Relaxed structures: P63/mmc InGaO3(0001) on P63mc ZnO(0001)B

4 cells of InGaO3(0001) on 4 of ZnO(0001)B, with [2-1-10] along [11-20]; the film is strained by −2.7% and −2.7% in the plane and +2.5% along its normal. The learned potential PET-MAD placed the film on the substrate, for up to three pairs of terminations. DFT then relaxed up to 6 Å on each side of the interface, with the rest of the substrate held and the rest of the film rigid, and the same atoms of each slab alone.

The interface (12 Ga, 12 In, 72 O and 36 Zn atoms), relaxed in r2SCAN+rVV10:
132
Lattice="6.4641 0 0 3.232 5.5981 0 0 0 56" pbc="T T F"
Zn 3.262 1.895 7.03
Zn 6.437 1.898 7.036
Zn 4.85 4.635 7.035
O 1.617 0.942 7.29
O 4.85 0.963 7.303
O 3.241 3.739 7.303
O 6.46 3.741 7.307
Zn 4.848 0.887 9.237
Zn 3.189 3.76 9.241
Zn 6.507 3.761 9.244
Zn 1.617 0.937 9.374
O 3.239 1.874 9.917
O 6.459 1.873 9.917
O 4.848 4.663 9.917
O 8.081 4.67 9.955
Zn 3.232 1.866 11.892
Zn 6.464 1.866 11.892
Zn 4.848 4.665 11.892
Zn 8.08 4.665 11.892
O 1.616 0.933 12.517
O 4.848 0.933 12.517
O 3.232 3.732 12.517
O 6.464 3.732 12.517
Zn 1.616 0.933 14.493
Zn 4.848 0.933 14.493
Zn 3.232 3.732 14.493
Zn 6.464 3.732 14.493
O 3.232 1.866 15.118
O 6.464 1.866 15.118
O 4.848 4.665 15.118
O 8.08 4.665 15.118
Zn 3.232 1.866 17.094
Zn 6.464 1.866 17.094
Zn 4.848 4.665 17.094
Zn 8.08 4.665 17.094
O 1.616 0.933 17.719
O 4.848 0.933 17.719
O 3.232 3.732 17.719
O 6.464 3.732 17.719
Zn 1.616 0.933 19.695
Zn 4.848 0.933 19.695
Zn 3.232 3.732 19.695
Zn 6.464 3.732 19.695
O 3.232 1.866 20.32
O 6.464 1.866 20.32
O 4.848 4.665 20.32
O 8.08 4.665 20.32
Zn 3.232 1.866 22.296
Zn 6.464 1.866 22.296
Zn 4.848 4.665 22.296
Zn 8.08 4.665 22.296
O 1.616 0.933 22.921
O 4.848 0.933 22.921
O 3.232 3.732 22.921
O 6.464 3.732 22.921
Zn 1.619 0.951 24.887
Zn 4.843 0.951 24.887
Zn 3.231 3.718 24.871
Zn 6.463 3.702 24.908
O 4.834 4.673 25.447
O 8.092 4.673 25.447
O 6.463 1.833 25.549
O 3.231 1.876 25.615
Zn 4.889 4.642 27.398
Zn 8.035 4.642 27.398
Zn 3.231 1.891 27.578
Zn 6.463 1.887 27.556
O 6.462 3.749 27.878
O 1.618 0.842 28.17
O 4.843 0.842 28.17
O 3.23 3.871 28.168
Ga 1.57 1.197 30.025
Ga 4.891 1.197 30.025
O 3.23 1.936 29.989
O 6.463 2.03 30.023
Zn 3.23 3.858 30.03
O 1.633 0.867 31.878
O 4.828 0.867 31.878
O 3.23 3.874 31.881
O 6.462 3.823 32.037
In 6.462 1.921 32.913
In 3.23 1.895 32.972
In 4.872 4.679 33.1
In 8.053 4.679 33.1
O 6.462 0.061 34.101
O 1.643 2.778 34.101
O 4.818 2.778 34.101
O 3.23 0.091 34.151
Ga 3.231 0.029 36.092
Ga 6.463 0.029 36.092
O 3.23 1.895 36.092
O 6.463 1.895 36.092
Ga 4.847 2.828 36.092
Ga 8.079 2.828 36.092
O 4.847 4.694 36.092
O 8.079 4.694 36.092
O 3.231 0.03 38.072
O 6.463 0.03 38.072
O 4.847 2.829 38.072
O 8.079 2.829 38.072
In 3.231 1.896 39.173
In 6.463 1.896 39.173
In 4.847 4.695 39.173
In 8.079 4.695 39.173
O 1.615 0.963 40.274
O 4.848 0.963 40.274
O 3.232 3.762 40.274
O 6.464 3.762 40.274
Ga 1.615 0.963 42.256
Ga 4.847 0.963 42.256
O 3.231 1.896 42.254
O 6.463 1.896 42.254
Ga 3.231 3.762 42.256
Ga 6.463 3.762 42.256
O 4.847 4.696 42.254
O 8.079 4.696 42.254
O 3.231 3.756 44.192
O 6.463 3.756 44.192
O 1.615 0.966 44.278
O 4.847 0.966 44.278
In 4.847 4.667 45.235
In 8.079 4.667 45.235
In 3.231 1.935 45.433
In 6.463 1.935 45.433
O 4.847 2.897 46.42
O 8.079 2.897 46.42
O 3.23 5.565 46.476
O 6.462 5.565 46.476
Ga 3.226 5.019 48.221
Ga 6.458 5.019 48.221
O 4.842 4.931 48.974
O 8.074 4.931 48.974

The strained slab of P63/mmc InGaO3(0001) alone (12 Ga, 12 In and 36 O atoms), relaxed in r2SCAN+rVV10:
60
Lattice="6.4641 0 0 3.232 5.5981 0 0 0 33.6" pbc="T T F"
O 3.226 1.731 7.034
O 6.458 1.731 7.033
Ga 1.61 1.659 7.781
Ga 4.842 1.659 7.781
O 1.613 1.026 9.498
O 4.845 1.026 9.498
O 3.23 3.684 9.537
O 6.462 3.684 9.537
In 4.846 4.656 10.53
In 8.078 4.656 10.53
In 3.229 1.92 10.745
In 6.462 1.92 10.745
O 3.23 0.019 11.691
O 6.462 0.019 11.691
O 4.846 2.84 11.779
O 8.078 2.84 11.779
Ga 3.231 0.035 13.717
Ga 6.463 0.035 13.717
O 3.23 1.901 13.717
O 6.463 1.901 13.717
Ga 4.846 2.834 13.717
Ga 8.079 2.834 13.717
O 4.846 4.7 13.717
O 8.079 4.7 13.717
O 3.231 0.035 15.697
O 6.463 0.035 15.697
O 4.847 2.834 15.697
O 8.079 2.834 15.697
In 3.231 1.901 16.798
In 6.463 1.901 16.798
In 4.847 4.7 16.798
In 8.079 4.7 16.798
O 1.615 0.968 17.899
O 4.848 0.968 17.899
O 3.231 3.767 17.899
O 6.463 3.767 17.899
Ga 1.615 0.968 19.881
Ga 4.847 0.968 19.881
O 3.231 1.902 19.879
O 6.463 1.902 19.879
Ga 3.231 3.767 19.881
Ga 6.463 3.767 19.881
O 4.847 4.701 19.879
O 8.079 4.701 19.879
O 3.231 3.761 21.817
O 6.463 3.761 21.817
O 1.615 0.971 21.903
O 4.847 0.971 21.903
In 4.847 4.672 22.86
In 8.079 4.672 22.86
In 3.231 1.94 23.058
In 6.463 1.94 23.058
O 4.847 2.902 24.046
O 8.079 2.902 24.046
O 3.23 5.571 24.101
O 6.462 5.571 24.101
Ga 3.225 5.024 25.846
Ga 6.457 5.024 25.846
O 4.842 4.936 26.599
O 8.074 4.936 26.599

The interface (12 Ga, 12 In, 72 O and 36 Zn atoms), relaxed in r2SCAN+rVV10:
132
Lattice="6.4641 0 0 3.232 5.5981 0 0 0 57.6" pbc="T T F"
O 6.467 0.006 7.138
Zn 1.461 0.849 8.165
Zn 5.008 0.847 8.164
Zn 3.236 3.92 8.162
O 3.234 1.876 8.597
Zn 6.466 3.741 8.801
O 6.465 1.903 9.057
O 4.874 4.66 9.062
O 8.056 4.659 9.06
Zn 3.234 1.869 10.676
Zn 6.466 1.839 11.007
Zn 4.822 4.685 11.011
Zn 8.108 4.684 11.009
O 1.668 0.968 11.542
O 4.8 0.967 11.541
O 3.234 3.676 11.542
O 6.465 3.735 11.578
Zn 1.616 0.933 13.522
Zn 4.848 0.933 13.522
Zn 3.232 3.732 13.522
Zn 6.464 3.732 13.522
O 3.232 1.866 14.147
O 6.464 1.866 14.147
O 4.848 4.665 14.147
O 8.08 4.665 14.147
Zn 3.232 1.866 16.123
Zn 6.464 1.866 16.123
Zn 4.848 4.665 16.123
Zn 8.08 4.665 16.123
O 1.616 0.933 16.748
O 4.848 0.933 16.748
O 3.232 3.732 16.748
O 6.464 3.732 16.748
Zn 1.616 0.933 18.724
Zn 4.848 0.933 18.724
Zn 3.232 3.732 18.724
Zn 6.464 3.732 18.724
O 3.232 1.866 19.349
O 6.464 1.866 19.349
O 4.848 4.665 19.349
O 8.08 4.665 19.349
Zn 3.232 1.866 21.325
Zn 6.464 1.866 21.325
Zn 4.848 4.665 21.325
Zn 8.08 4.665 21.325
O 1.616 0.933 21.95
O 4.848 0.933 21.95
O 3.232 3.732 21.95
O 6.464 3.732 21.95
Zn 1.616 0.933 23.925
Zn 4.848 0.933 23.925
Zn 3.232 3.732 23.925
Zn 6.464 3.732 23.925
O 3.232 1.866 24.551
O 6.464 1.866 24.551
O 4.848 4.665 24.551
O 8.08 4.665 24.551
Zn 3.215 1.845 26.489
Zn 6.477 1.844 26.488
Zn 8.08 4.686 26.488
Zn 4.848 4.669 26.653
O 1.614 0.998 27.143
O 3.144 3.687 27.115
O 6.552 3.687 27.113
O 4.846 0.936 27.239
O 4.849 4.61 28.906
Zn 4.844 0.994 29.141
Zn 3.35 3.556 29.061
Zn 6.349 3.554 29.058
Zn 1.613 0.912 29.164
O 3.211 1.908 29.902
O 6.478 1.906 29.901
O 4.845 0.018 30.859
O 1.612 0.173 31.173
Ga 3.253 0.789 31.565
Ga 6.436 0.79 31.565
O 3.288 1.299 33.3
O 6.403 1.3 33.3
O 4.846 4.145 33.444
O 8.078 4.171 33.433
In 3.231 3.225 34.424
In 6.461 3.225 34.425
In 1.614 0.354 34.524
In 4.846 0.355 34.597
O 1.614 2.226 35.532
O 4.846 2.243 35.567
O 3.241 5.066 35.629
O 6.45 5.066 35.629
O 1.614 0.385 37.57
O 4.846 0.385 37.57
Ga 1.614 2.251 37.57
Ga 4.846 2.251 37.57
O 3.23 3.184 37.57
O 6.462 3.184 37.57
Ga 3.23 5.05 37.57
Ga 6.462 5.05 37.57
O 1.614 2.251 39.551
O 4.846 2.251 39.551
O 3.23 5.05 39.551
O 6.462 5.05 39.551
In 1.614 0.384 40.652
In 4.846 0.384 40.652
In 3.23 3.183 40.652
In 6.462 3.183 40.652
O 3.231 1.317 41.752
O 6.463 1.317 41.752
O 4.847 4.116 41.752
O 8.079 4.116 41.752
O 1.614 0.384 43.733
O 4.846 0.384 43.733
Ga 3.23 1.317 43.734
Ga 6.462 1.317 43.734
O 3.23 3.183 43.733
O 6.462 3.183 43.733
Ga 4.846 4.116 43.734
Ga 8.078 4.116 43.734
O 4.846 4.122 45.67
O 8.078 4.122 45.67
O 3.23 1.314 45.756
O 6.462 1.314 45.756
In 3.23 3.211 46.714
In 6.462 3.211 46.714
In 1.614 0.345 46.911
In 4.846 0.345 46.911
O 3.23 4.981 47.899
O 6.462 4.981 47.899
O 1.613 2.313 47.954
O 4.845 2.313 47.954
Ga 4.841 2.86 49.699
Ga 8.073 2.86 49.699
O 3.225 2.948 50.452
O 6.457 2.948 50.452
